Relaxed crystal structures

BaPtSn2Sb (I4mm), relaxed in r2SCAN:
{"group": "I4mm", "cell": {"a": 5, "c": 10.969}, "sites": [["Ba", "2a", 0, 0, 0], ["Pt", "2a", 0, 0, 0.335], ["Sb", "2a", 0, 0, 0.5789], ["Sn", "4b", 0, 0.5, 0.2437]]}

BaAuSn2Ge (I4mm), relaxed in PBE:
{"group": "I4mm", "cell": {"a": 4.967, "c": 11.013}, "sites": [["Ba", "2a", 0, 0, 0], ["Au", "2a", 0, 0, 0.3688], ["Ge", "2a", 0, 0, 0.6037], ["Sn", "4b", 0, 0.5, 0.2439]]}

BaPtSn2As (I4mm), relaxed in PBE:
{"group": "I4mm", "cell": {"a": 4.913, "c": 10.763}, "sites": [["Ba", "2a", 0, 0, 0], ["Pt", "2a", 0, 0, 0.3474], ["As", "2a", 0, 0, 0.583], ["Sn", "4b", 0, 0.5, 0.2411]]}

BaPtSn2Bi (I4mm), relaxed in r2SCAN:
{"group": "I4mm", "cell": {"a": 5.055, "c": 11.191}, "sites": [["Ba", "2a", 0, 0, 0], ["Pt", "2a", 0, 0, 0.3258], ["Bi", "2a", 0, 0, 0.576], ["Sn", "4b", 0, 0.5, 0.2446]]}

BaPdSn2Sb (I4mm), relaxed in r2SCAN:
{"group": "I4mm", "cell": {"a": 4.995, "c": 11.05}, "sites": [["Ba", "2a", 0, 0, 0], ["Pd", "2a", 0, 0, 0.3377], ["Sb", "2a", 0, 0, 0.5813], ["Sn", "4b", 0, 0.5, 0.2449]]}

KAuSn2Sb (I4mm), relaxed in PBE:
{"group": "I4mm", "cell": {"a": 5.111, "c": 11.372}, "sites": [["K", "2a", 0, 0, 0], ["Au", "2a", 0, 0, 0.3509], ["Sb", "2a", 0, 0, 0.5981], ["Sn", "4b", 0, 0.5, 0.2502]]}

CsAuSn2Sb (I4mm), relaxed in r2SCAN:
{"group": "I4mm", "cell": {"a": 5.156, "c": 11.404}, "sites": [["Cs", "2a", 0, 0, 0], ["Au", "2a", 0, 0, 0.3462], ["Sb", "2a", 0, 0, 0.6048], ["Sn", "4b", 0, 0.5, 0.252]]}
